Relaxed structures from a DFT study of these cases:
- the reaction Hf(NMe2)4 → HfC8H24N4(H)* (in which the surface's O-H bond parts, with what it took from the surface in brackets; Hf(NMe2)4 = tetrakis(dimethylamido)hafnium) at a full inhibitor layer of 3-hexyne (bound by hexyne + H* → C6H11*; 2.5 per nm²), less one molecule per cell, on amorphous HfO2 with 6.7 OH per nm²
- tetrakis(dimethylamido)hafnium adsorbed on a full inhibitor layer of 3-hexyne (bound by hexyne + H* → C6H11*; 2.5 per nm²), less one molecule per cell, on amorphous HfO2 with 6.7 OH per nm²
- the reaction O-H* + Hf(NMe2)4 → O-Hf(NMe2)3* + HNMe2 (Hf(NMe2)4 = tetrakis(dimethylamido)hafnium) at a full inhibitor layer of 3-hexyne (bound by hexyne + H* → C6H11*; 2.5 per nm²) on amorphous HfO2 with 6.7 OH per nm²
- the reaction O-[C6H11]* + Hf(NMe2)4 → O-Hf(NMe2)3* + [C6H11]NMe2 (Hf(NMe2)4 = tetrakis(dimethylamido)hafnium) at a full inhibitor layer of 3-hexyne (bound by hexyne + H* → C6H11*; 2.5 per nm²), less one molecule per cell, on amorphous HfO2 with 6.7 OH per nm²
- the reaction O-H* + Hf(NMe2)4 → O-Hf(NMe2)3* + HNMe2 (Hf(NMe2)4 = tetrakis(dimethylamido)hafnium) at a full inhibitor layer of 3-hexyne (bound by hexyne + H* → C6H11*; 2.5 per nm²), less one molecule per cell, on amorphous HfO2 with 6.7 OH per nm²
- the reaction Hf(NMe2)4 → HfC8H24N4(H)* (in which the surface's O-H bond parts, with what it took from the surface in brackets; Hf(NMe2)4 = tetrakis(dimethylamido)hafnium) at a full inhibitor layer of 3-hexyne (bound by hexyne + H* → C6H11*; 2.5 per nm²) on amorphous HfO2 with 6.7 OH per nm²
- tetrakis(dimethylamido)hafnium adsorbed on a full inhibitor layer of 3-hexyne (bound by hexyne + H* → C6H11*; 2.5 per nm²) on amorphous HfO2 with 6.7 OH per nm²
- the reaction O-[C6H11]* + Hf(NMe2)4 → O-Hf(NMe2)3* + [C6H11]NMe2 (Hf(NMe2)4 = tetrakis(dimethylamido)hafnium) at a full inhibitor layer of 3-hexyne (bound by hexyne + H* → C6H11*; 2.5 per nm²) on amorphous HfO2 with 6.7 OH per nm²

They can include metastable forms and reference structures, such as a clean host or a free molecule. Learned potentials proposed many of the starting structures, and made any amorphous part.

A slab (C18H51Hf29N3O63), relaxed in r2SCAN+rVV10 with the first 49 atoms held:
164
Lattice="11.0452 0 0 -0.3012 10.8186 0 0 0 32.5" pbc="T T F"
H 3.936 6.808 6
O 4.147 7.473 6.655
H 0.503 1.544 7.021
H 2.618 3.776 7.005
O 1.034 0.885 7.479
O 1.971 3.436 7.627
H 6.892 8.544 7.691
O 1.544 9.102 7.869
O 9.528 8.735 8.066
Hf 3.057 7.979 8.209
H 4.377 10.627 8.22
O 2.018 6.307 8.3
O 4.565 9.685 8.312
O 6.901 8.257 8.61
Hf -0.088 9.996 8.559
O 10.165 4.413 8.75
Hf 2.333 1.742 8.914
O 4.261 1.958 8.916
Hf 1.026 4.792 8.981
H 6.879 6.044 8.958
O 9.872 0.572 9.287
O 6.962 5.309 9.578
O 7.571 2.533 9.751
Hf 8.725 8.243 9.782
O 1.72 0.124 9.932
Hf 5.617 9.168 10.042
O 1.548 3.061 10.13
Hf 8.717 4.309 10.109
O 3.958 7.954 10.117
Hf 5.618 2.347 10.356
O 9.403 6.454 10.389
O 10.53 9.066 10.431
O 5.564 0.263 10.567
Hf 8.797 1.012 10.78
O 7.66 9.826 10.836
O 0.983 5.385 10.872
O 5.046 4.194 10.951
O 6.887 7.56 10.973
O 9.74 2.813 11.216
Hf 6.206 5.764 11.69
O 1.466 8.172 11.661
Hf 0.733 10.249 11.7
Hf -0.152 6.857 11.828
Hf 0.517 3.438 11.92
O 7.726 4.499 11.956
O 4.279 2.079 12.061
O 6.846 1.814 12.203
Hf 3.387 7.977 12.179
O 5.192 9.052 12.168
O 9.956 0.168 12.266
O 0.976 1.48 12.342
O 4.17 6.116 12.334
O 2.793 10.188 12.544
Hf 5.153 0.298 12.622
O 10.298 5.036 12.592
Hf 4.024 3.99 12.795
O 9.398 8.103 12.792
Hf 7.372 8.695 12.758
O 2.076 3.881 13.16
O 6.742 6.883 13.473
O 6.685 10.463 13.508
Hf 7.486 3.132 13.591
O 5.798 4.286 13.582
O 0.447 9.914 13.736
O 0.395 6.885 13.901
Hf 10.789 1.066 13.99
O -0.078 3.153 14.248
O 3.007 8.129 14.244
O 8.857 1.726 14.262
O 4.454 0.111 14.522
Hf 10.245 5.15 14.574
Hf 10.141 8.606 14.737
O 8.287 4.707 14.804
Hf 2.248 10.089 14.778
H 5.778 4.883 14.877
O 7.925 8.755 14.864
O 3.179 5.239 14.979
O 1.576 1.238 15.07
O 6.553 1.911 15.072
O 3.941 2.9 15.13
Hf 7.91 0.148 15.159
Hf 1.849 3.336 15.176
Hf 7.457 6.627 15.381
Hf 1.909 6.829 15.378
O 9.617 10.527 15.398
O 9.486 6.828 15.581
O 0.761 5.083 15.804
O 5.859 5.302 15.818
O 0.974 8.631 15.868
Hf 4.896 1.351 16.014
Hf 4.129 4.692 16.72
O 3.115 10.721 16.687
O 6.592 0.091 16.787
O 3.068 6.527 17.124
O 2.412 3.55 17.18
O 7.038 7.363 17.164
H 8.943 2.98 17.263
H 6.25 10.156 17.407
H 2.844 0.141 17.459
H 0.391 1.506 17.515
H 6.849 4.061 17.603
H 9.444 4.633 17.632
H 9.916 7.831 17.619
H 0.189 10.568 17.572
O 4.692 2.619 17.752
H 3.256 6.96 17.961
C 9.293 3.638 18.067
C 0.551 0.658 18.185
H 5.465 2.806 18.33
H 10.264 3.282 18.416
C 7.139 7.845 18.396
H 5.258 8.751 18.36
O 4.849 5.225 18.555
C 9.644 8.19 18.611
H 9.481 9.267 18.556
C 6.948 4.191 18.68
H 1.358 5.478 18.814
H 10.768 0.639 18.911
N 1.842 0.762 18.858
C 6.171 8.615 18.939
Hf 2.66 2.643 19.016
H 8.529 6.388 19.006
C 8.398 7.467 19.127
C 8.269 3.699 19.201
H 1.738 9.5 19.165
C 5.933 4.869 19.27
H 10.499 8.011 19.267
H 5.197 1.015 19.644
H 8.176 2.696 19.644
H 7.428 0.281 19.725
C 0.905 5.122 19.742
H 10.863 5.266 19.651
C 1.755 10.441 19.736
N 1.236 3.73 19.965
H 8.655 4.334 19.998
H 8.271 7.66 20.194
H 2.717 10.522 20.244
C 6.237 9.204 20.322
H 8.283 9.944 20.37
C 7.268 10.327 20.484
H 0.968 10.368 20.501
C 5.092 1.538 20.6
N 3.908 2.364 20.636
H 1.247 5.761 20.57
H 5.643 6.417 20.627
H 5.247 9.583 20.583
C 5.788 5.332 20.691
H 6.016 2.114 20.768
H 10.454 3.149 20.862
H 4.825 4.939 21.03
C 0.488 3.159 21.068
H 6.458 8.427 21.065
H 0.802 2.128 21.258
H 5.056 0.764 21.382
H 7.802 5.536 21.5
H 7.196 10.797 21.468
C 6.869 5.011 21.712
H 7.087 3.943 21.76
C 3.694 2.831 21.994
H 2.904 3.58 22.029
H 0.636 3.725 22.001
H 4.606 3.282 22.414
H 3.417 2.003 22.666
H 6.538 5.323 22.704

A slab (C12H34Hf28O63), relaxed in r2SCAN+rVV10 with the first 49 atoms held:
137
Lattice="11.0452 0 0 -0.3012 10.8186 0 0 0 30" pbc="T T F"
H 3.936 6.808 6
O 4.147 7.473 6.655
H 0.503 1.544 7.021
H 2.618 3.776 7.005
O 1.034 0.885 7.479
O 1.971 3.436 7.627
H 6.892 8.544 7.691
O 1.544 9.102 7.87
O 9.528 8.735 8.066
Hf 3.057 7.979 8.209
H 4.377 10.627 8.22
O 2.018 6.307 8.3
O 4.565 9.685 8.312
O 6.901 8.257 8.61
Hf -0.088 9.996 8.559
O 10.165 4.413 8.75
Hf 2.333 1.742 8.914
O 4.261 1.958 8.916
Hf 1.026 4.792 8.981
H 6.879 6.044 8.958
O 9.872 0.572 9.287
O 6.962 5.309 9.578
O 7.571 2.533 9.751
Hf 8.725 8.243 9.782
O 1.72 0.124 9.932
Hf 5.617 9.168 10.042
O 1.548 3.061 10.13
Hf 8.717 4.309 10.109
O 3.958 7.954 10.117
Hf 5.618 2.347 10.356
O 9.403 6.454 10.389
O 10.53 9.066 10.431
O 5.564 0.263 10.567
Hf 8.797 1.012 10.78
O 7.66 9.826 10.836
O 0.983 5.385 10.872
O 5.046 4.194 10.951
O 6.887 7.56 10.973
O 9.74 2.813 11.216
Hf 6.206 5.764 11.69
O 1.466 8.172 11.661
Hf 0.733 10.249 11.7
Hf -0.152 6.857 11.828
Hf 0.517 3.438 11.92
O 7.726 4.499 11.956
O 4.279 2.079 12.061
O 6.846 1.814 12.203
Hf 3.387 7.977 12.179
O 5.192 9.052 12.168
O 9.954 0.166 12.265
O 0.98 1.476 12.338
O 4.173 6.117 12.327
Hf 5.165 0.302 12.64
O 10.292 5.039 12.592
O 2.791 10.179 12.553
Hf 4.025 3.999 12.772
O 9.411 8.096 12.803
Hf 7.386 8.692 12.753
O 2.083 3.883 13.146
O 6.761 6.877 13.467
O 6.7 10.457 13.494
Hf 7.477 3.133 13.597
O 5.783 4.279 13.584
O 0.449 9.903 13.73
O 0.41 6.861 13.916
Hf 10.787 1.062 13.989
O -0.074 3.154 14.215
O 8.86 1.738 14.277
O 3.018 8.106 14.253
O 4.45 0.1 14.535
Hf 10.237 5.151 14.578
O 8.282 4.709 14.825
Hf 10.16 8.601 14.758
Hf 2.251 10.079 14.758
H 5.733 4.966 14.854
O 7.924 8.754 14.86
O 6.525 1.883 15.007
O 3.179 5.206 14.999
Hf 7.908 0.153 15.149
O 1.568 1.226 15.065
Hf 1.852 3.325 15.142
O 3.897 2.879 15.214
Hf 7.456 6.665 15.384
Hf 1.93 6.794 15.388
O 9.619 10.521 15.39
O 9.495 6.833 15.604
O 0.742 5.037 15.83
O 5.816 5.397 15.781
O 0.993 8.622 15.869
Hf 4.918 1.354 16.055
O 3.104 10.722 16.706
O 6.593 0.087 16.765
Hf 4.19 4.643 16.774
O 7.017 7.425 17.149
H 9.052 3.122 17.159
O 2.361 3.547 17.22
O 2.975 6.41 17.196
H 6.146 10.092 17.311
H 2.787 0.027 17.433
H 4.748 8.456 17.414
H 7.115 4.437 17.509
O 5.039 2.797 17.553
H 1.687 4.106 17.624
H 9.356 8.296 17.904
H 3.181 6.896 18
C 9.079 2.873 18.226
H 5.747 2.987 18.2
C 6.619 8.087 18.226
C 5.383 8.633 18.283
H 8.453 1.986 18.368
H 8.738 9.88 18.398
H 10.107 2.609 18.489
O 5.018 5.309 18.507
C 7.199 4.465 18.594
C 8.948 8.863 18.742
H 9.265 4.885 18.946
H 2.702 8.808 18.888
C 8.561 4.046 19.065
C 6.107 4.973 19.218
H 4.594 10.414 19.187
C 7.684 8.188 19.28
C 4.735 9.35 19.427
H 9.718 8.923 19.512
H 7.929 7.168 19.593
C 3.366 8.751 19.756
H 3.466 7.7 20.045
H 8.583 3.776 20.118
H 7.311 8.723 20.155
H 5.37 9.324 20.315
H 2.878 9.279 20.578
C 5.885 5.274 20.677
H 5.665 6.349 20.717
H 4.943 4.788 20.956
H 7.906 5.437 21.474
H 7.154 3.86 21.738
C 6.963 4.934 21.693
H 6.644 5.251 22.687

A slab (C20H58Hf29N4O63), relaxed in r2SCAN+rVV10 with the first 49 atoms held:
174
Lattice="11.0452 0 0 -0.3012 10.8186 0 0 0 32.5" pbc="T T F"
H 3.936 6.808 6
O 4.147 7.473 6.655
H 0.503 1.544 7.021
H 2.618 3.776 7.005
O 1.034 0.885 7.479
O 1.971 3.436 7.627
H 6.892 8.544 7.691
O 1.544 9.102 7.869
O 9.528 8.735 8.066
Hf 3.057 7.979 8.209
H 4.377 10.627 8.22
O 2.018 6.307 8.3
O 4.565 9.685 8.312
O 6.901 8.257 8.61
Hf -0.088 9.996 8.559
O 10.165 4.413 8.75
Hf 2.333 1.742 8.914
O 4.261 1.958 8.916
Hf 1.026 4.792 8.981
H 6.879 6.044 8.958
O 9.872 0.572 9.287
O 6.962 5.309 9.578
O 7.571 2.533 9.751
Hf 8.725 8.243 9.782
O 1.72 0.124 9.932
Hf 5.617 9.168 10.042
O 1.548 3.061 10.13
Hf 8.717 4.309 10.109
O 3.958 7.954 10.117
Hf 5.618 2.347 10.356
O 9.403 6.454 10.389
O 10.53 9.066 10.431
O 5.564 0.263 10.567
Hf 8.797 1.012 10.78
O 7.66 9.826 10.836
O 0.983 5.385 10.872
O 5.046 4.194 10.951
O 6.887 7.56 10.973
O 9.74 2.813 11.216
Hf 6.206 5.764 11.69
O 1.466 8.172 11.661
Hf 0.733 10.249 11.7
Hf -0.152 6.857 11.828
Hf 0.517 3.438 11.92
O 7.726 4.499 11.956
O 4.279 2.079 12.061
O 6.846 1.814 12.203
Hf 3.387 7.977 12.179
O 5.192 9.052 12.168
O 9.964 0.179 12.264
O 4.176 6.123 12.347
O 0.998 1.486 12.362
O 2.785 10.182 12.55
Hf 5.165 0.306 12.631
O 10.281 5.039 12.578
Hf 4.029 3.971 12.818
O 9.402 8.11 12.798
Hf 7.375 8.684 12.754
O 2.068 3.949 13.155
O 6.768 6.871 13.47
O 6.697 10.457 13.484
Hf 7.48 3.148 13.584
O 5.805 4.307 13.593
O 0.447 9.921 13.736
O 0.398 6.883 13.899
Hf 10.79 1.077 13.993
O -0.068 3.162 14.225
O 8.861 1.74 14.286
O 3.003 8.126 14.253
O 4.442 0.107 14.521
Hf 10.239 5.156 14.555
Hf 10.142 8.605 14.744
Hf 2.255 10.073 14.748
O 8.293 4.699 14.842
H 5.72 4.963 14.926
O 7.904 8.75 14.876
O 6.523 1.889 14.979
O 3.89 2.861 14.989
Hf 7.893 0.153 15.138
O 1.535 1.241 15.148
O 3.183 5.242 15.05
Hf 1.87 3.364 15.175
Hf 7.464 6.634 15.387
Hf 1.903 6.818 15.385
O 9.608 10.52 15.397
O 9.507 6.835 15.586
O 0.742 5.066 15.798
O 5.811 5.404 15.84
O 0.973 8.645 15.875
Hf 4.895 1.427 15.983
O 3.139 10.716 16.688
O 6.579 0.132 16.754
Hf 4.112 4.747 16.845
H 10.011 1.485 16.893
H 1.308 1.459 17.202
H 10.649 3.123 17.168
O 2.422 3.54 17.227
O 2.952 6.553 17.174
O 7.168 7.298 17.222
H 4.894 8.399 17.333
H 6.148 10.123 17.275
O 5.066 2.903 17.441
H 2.703 10.526 17.521
C 10.497 2.138 17.622
H -0.083 10.356 17.819
H -0.152 5.422 17.864
H 6.984 4.332 17.962
N 0.745 1.574 18.053
H 2.937 6.875 18.079
H 9.372 8.446 18.112
H 5.668 3.049 18.194
C 5.498 8.574 18.223
C 6.706 7.974 18.26
H 9.86 2.249 18.496
H 0.471 6.956 18.456
C 0.55 0.224 18.603
O 4.82 5.42 18.618
H 3.658 1.317 18.832
C 0.109 5.963 18.774
H 2.789 8.805 18.822
H 8.621 9.887 18.819
C 6.905 4.445 19.043
C 8.907 8.85 19.015
H 4.717 10.381 19.031
H 1.184 10.674 19.03
H 7.636 1.848 19.051
Hf 1.688 3.316 19.273
H 8.975 4.057 19.255
C 4.839 9.335 19.327
H 10.857 0.264 19.398
H 10.235 6.135 19.357
C 7.683 8.025 19.398
C 5.799 5.095 19.473
N 1.099 5.249 19.55
H 7.981 6.992 19.608
C 3.473 8.752 19.677
H 5.07 1.646 19.83
C 8.048 3.858 19.805
H 9.657 8.845 19.81
C 3.974 1.554 19.854
H 3.581 7.701 19.948
C 7.894 2.342 19.995
H 5.466 9.355 20.221
N 3.321 2.744 20.333
H 7.224 8.428 20.301
H 8.812 1.886 20.375
H 3.739 0.688 20.494
H 1.779 6.98 20.543
H 2.998 9.269 20.515
H 7.09 2.13 20.703
H 5.375 6.714 20.695
H 8.18 4.321 20.776
C 5.476 5.632 20.845
C 1.399 5.976 20.766
N 0.472 2.7 20.885
H 1.48 0.851 21.096
H 4.464 5.288 21.075
H 10.351 4.418 21.199
H 2.156 5.462 21.363
H 0.509 6.109 21.399
H 10.84 0.825 21.643
C 0.704 1.449 21.579
C 3.604 2.933 21.737
C 10.649 3.508 21.713
H 4.663 3.164 21.908
H 7.366 5.874 21.901
H 9.732 2.973 22.005
C 6.397 5.39 22.031
H 3.007 3.743 22.158
H 6.571 4.329 22.217
H 3.377 2.023 22.312
H 1.026 1.623 22.618
H 0.102 3.794 22.656
H 5.942 5.809 22.931

A slab (C20H58Hf29N4O63), relaxed in r2SCAN+rVV10 with the first 49 atoms held:
174
Lattice="11.0452 0 0 -0.3012 10.8186 0 0 0 32.5" pbc="T T F"
H 3.936 6.808 6
O 4.147 7.473 6.655
H 0.503 1.544 7.021
H 2.618 3.776 7.005
O 1.034 0.885 7.479
O 1.971 3.436 7.627
H 6.892 8.544 7.691
O 1.544 9.102 7.869
O 9.528 8.735 8.066
Hf 3.057 7.979 8.209
H 4.377 10.627 8.22
O 2.018 6.307 8.3
O 4.565 9.685 8.312
O 6.901 8.257 8.61
Hf -0.088 9.996 8.559
O 10.165 4.413 8.75
Hf 2.333 1.742 8.914
O 4.261 1.958 8.916
Hf 1.026 4.792 8.981
H 6.879 6.044 8.958
O 9.872 0.572 9.287
O 6.962 5.309 9.578
O 7.571 2.533 9.751
Hf 8.725 8.243 9.782
O 1.72 0.124 9.932
Hf 5.617 9.168 10.042
O 1.548 3.061 10.13
Hf 8.717 4.309 10.109
O 3.958 7.954 10.117
Hf 5.618 2.347 10.356
O 9.403 6.454 10.389
O 10.53 9.066 10.431
O 5.564 0.263 10.567
Hf 8.797 1.012 10.78
O 7.66 9.826 10.836
O 0.983 5.385 10.872
O 5.046 4.194 10.951
O 6.887 7.56 10.973
O 9.74 2.813 11.216
Hf 6.206 5.764 11.69
O 1.466 8.172 11.661
Hf 0.733 10.249 11.7
Hf -0.152 6.857 11.828
Hf 0.517 3.438 11.92
O 7.726 4.499 11.956
O 4.279 2.079 12.061
O 6.846 1.814 12.203
Hf 3.387 7.977 12.179
O 5.192 9.052 12.168
O 9.967 0.181 12.263
O 4.177 6.125 12.348
O 1.001 1.488 12.365
Hf 5.169 0.307 12.632
O 10.28 5.04 12.578
O 2.783 10.183 12.552
Hf 4.03 3.965 12.82
O 9.401 8.111 12.798
Hf 7.375 8.683 12.754
O 2.066 3.967 13.154
O 6.769 6.871 13.471
O 6.702 10.459 13.48
Hf 7.479 3.151 13.583
O 5.806 4.312 13.593
O 0.446 9.922 13.737
O 0.395 6.884 13.901
Hf 10.79 1.078 13.994
O -0.065 3.164 14.223
O 8.86 1.743 14.288
O 3 8.124 14.254
O 4.451 0.089 14.523
Hf 10.238 5.157 14.556
Hf 10.14 8.607 14.743
Hf 2.256 10.07 14.746
O 8.292 4.701 14.845
O 3.883 2.845 14.943
H 5.714 4.965 14.935
O 7.902 8.751 14.877
O 6.517 1.89 14.969
Hf 7.89 0.155 15.136
O 3.184 5.242 15.07
O 1.531 1.243 15.152
Hf 1.873 3.368 15.17
Hf 7.462 6.636 15.389
Hf 1.899 6.82 15.387
O 9.606 10.522 15.397
O 9.504 6.837 15.588
O 0.741 5.068 15.8
O 5.806 5.408 15.847
O 0.971 8.645 15.876
Hf 4.885 1.435 15.968
O 3.136 10.72 16.684
O 6.576 0.146 16.751
H 9.955 1.484 16.912
Hf 4.109 4.771 16.867
H 10.614 3.12 17.14
H 1.264 1.458 17.168
O 2.435 3.533 17.219
O 2.947 6.571 17.184
O 7.162 7.303 17.223
H 4.892 8.419 17.326
H 6.144 10.137 17.274
O 5.069 2.919 17.422
H 2.67 10.565 17.508
C 10.462 2.147 17.618
H -0.123 10.363 17.808
H 10.773 5.359 17.876
N 0.715 1.579 18.029
H 6.985 4.321 18.001
H 2.948 6.931 18.074
H 9.363 8.457 18.119
H 5.673 3.049 18.175
C 5.494 8.59 18.218
C 6.699 7.983 18.259
H 0.405 6.903 18.376
H 9.847 2.28 18.504
C 0.524 0.23 18.586
O 4.831 5.443 18.632
C 0.041 5.93 18.75
H 3.625 1.331 18.808
H 2.786 8.825 18.832
H 8.611 9.895 18.831
C 8.897 8.857 19.023
H 4.71 10.4 19.012
H 1.163 10.677 19
H 7.631 1.847 19.061
C 6.898 4.442 19.081
Hf 1.666 3.307 19.252
H 8.965 4.055 19.325
C 4.839 9.359 19.318
H 10.844 0.276 19.393
H 10.198 6.14 19.367
C 7.672 8.031 19.4
C 5.799 5.112 19.497
N 1.053 5.23 19.509
H 7.969 6.998 19.61
C 3.476 8.776 19.683
C 3.955 1.571 19.826
H 5.051 1.654 19.787
H 9.646 8.85 19.819
C 8.029 3.845 19.854
C 7.876 2.326 20.016
H 3.587 7.727 19.962
H 5.472 9.39 20.209
N 3.317 2.768 20.304
H 7.21 8.433 20.303
H 8.791 1.866 20.399
H 1.745 6.989 20.439
H 3.72 0.709 20.472
H 3.006 9.298 20.52
H 7.063 2.099 20.71
C 1.395 5.982 20.697
H 5.392 6.752 20.693
H 8.141 4.292 20.836
N 0.469 2.685 20.877
C 5.476 5.671 20.86
H 1.49 0.842 21.073
H 4.458 5.347 21.091
H 10.357 4.405 21.212
H 2.189 5.494 21.266
H 0.533 6.111 21.369
H 10.86 0.807 21.649
C 0.719 1.437 21.569
C 3.615 2.963 21.704
C 10.658 3.493 21.719
H 4.68 3.177 21.86
H 7.365 5.895 21.919
H 9.744 2.958 22.022
H 3.037 3.789 22.123
C 6.385 5.434 22.055
H 3.378 2.063 22.29
H 6.536 4.374 22.266
H 1.058 1.614 22.602
H 0.126 3.773 22.657
H 5.936 5.883 22.944

A slab (C12H34Hf28O63), relaxed in r2SCAN+rVV10 with the first 49 atoms held:
137
Lattice="11.0452 0 0 -0.3012 10.8186 0 0 0 30" pbc="T T F"
H 3.936 6.808 6
O 4.147 7.473 6.655
H 0.503 1.544 7.021
H 2.618 3.776 7.005
O 1.034 0.885 7.479
O 1.971 3.436 7.627
H 6.892 8.544 7.691
O 1.544 9.102 7.87
O 9.528 8.735 8.066
Hf 3.057 7.979 8.209
H 4.377 10.627 8.22
O 2.018 6.307 8.3
O 4.565 9.685 8.312
O 6.901 8.257 8.61
Hf -0.088 9.996 8.559
O 10.165 4.413 8.75
Hf 2.333 1.742 8.914
O 4.261 1.958 8.916
Hf 1.026 4.792 8.981
H 6.879 6.044 8.958
O 9.872 0.572 9.287
O 6.962 5.309 9.578
O 7.571 2.533 9.751
Hf 8.725 8.243 9.782
O 1.72 0.124 9.932
Hf 5.617 9.168 10.042
O 1.548 3.061 10.13
Hf 8.717 4.309 10.109
O 3.958 7.954 10.117
Hf 5.618 2.347 10.356
O 9.403 6.454 10.389
O 10.53 9.066 10.431
O 5.564 0.263 10.567
Hf 8.797 1.012 10.78
O 7.66 9.826 10.836
O 0.983 5.385 10.872
O 5.046 4.194 10.951
O 6.887 7.56 10.973
O 9.74 2.813 11.216
Hf 6.206 5.764 11.69
O 1.466 8.172 11.661
Hf 0.733 10.249 11.7
Hf -0.152 6.857 11.828
Hf 0.517 3.438 11.92
O 7.726 4.499 11.956
O 4.279 2.079 12.061
O 6.846 1.814 12.203
Hf 3.387 7.977 12.179
O 5.192 9.052 12.168
O 9.949 0.167 12.269
O 0.977 1.476 12.338
O 4.174 6.116 12.331
Hf 5.167 0.304 12.639
O 10.292 5.039 12.592
O 2.789 10.177 12.551
Hf 7.387 8.693 12.75
Hf 4.027 3.999 12.777
O 9.412 8.094 12.8
O 2.083 3.881 13.147
O 6.759 6.878 13.469
O 6.699 10.457 13.492
Hf 7.479 3.132 13.6
O 5.785 4.277 13.591
O 0.446 9.904 13.729
O 0.407 6.862 13.917
Hf 10.784 1.062 13.989
O -0.076 3.155 14.215
O 8.859 1.737 14.286
O 3.017 8.107 14.251
O 4.445 0.103 14.53
Hf 10.236 5.154 14.578
O 8.283 4.71 14.824
Hf 10.16 8.601 14.755
Hf 2.25 10.077 14.755
H 5.754 4.949 14.868
O 7.93 8.758 14.851
O 6.525 1.875 15.009
O 3.183 5.208 14.997
O 1.565 1.227 15.066
Hf 1.85 3.322 15.141
Hf 7.908 0.144 15.15
O 3.894 2.876 15.207
Hf 7.452 6.673 15.386
Hf 1.931 6.797 15.389
O 9.621 10.521 15.394
O 9.49 6.835 15.608
O 0.744 5.04 15.829
O 5.835 5.381 15.796
O 0.992 8.621 15.866
Hf 4.917 1.351 16.051
O 3.106 10.712 16.702
O 6.587 0.068 16.76
Hf 4.191 4.643 16.766
O 6.962 7.478 17.121
O 2.364 3.549 17.217
O 2.991 6.426 17.188
H 6.142 10.102 17.34
H 2.493 10.81 17.436
O 5.047 2.806 17.534
H 9.156 2.978 17.593
H 1.692 4.109 17.624
H 7.224 4.52 17.638
H 4.704 8.536 17.578
H 9.35 8.277 17.894
H 3.238 6.905 17.984
H 5.748 2.998 18.19
C 6.608 8.053 18.262
C 5.382 8.604 18.426
O 4.964 5.303 18.533
H 8.726 9.823 18.492
H 8.191 1.886 18.586
C 8.925 2.696 18.627
C 7.148 4.444 18.722
C 8.95 8.789 18.771
H 4.839 0.438 19.089
H 9.838 2.307 19.083
C 5.993 4.881 19.277
C 7.702 8.072 19.291
C 8.369 3.899 19.396
H 9.155 4.667 19.448
H 7.951 7.033 19.53
H 9.733 8.81 19.531
C 4.844 9.184 19.705
H 6.406 0.135 19.837
H 3.77 8.971 19.755
C 5.043 10.694 19.877
H 7.35 8.548 20.208
H 8.157 3.608 20.428
H 3.781 3.908 20.524
H 5.284 8.672 20.564
C 5.699 4.894 20.75
H 4.945 0.218 20.834
H 5.103 2.817 20.942
H 5.287 5.88 20.989
C 4.687 3.81 21.125
H 6.616 4.776 21.33
H 4.408 3.873 22.179
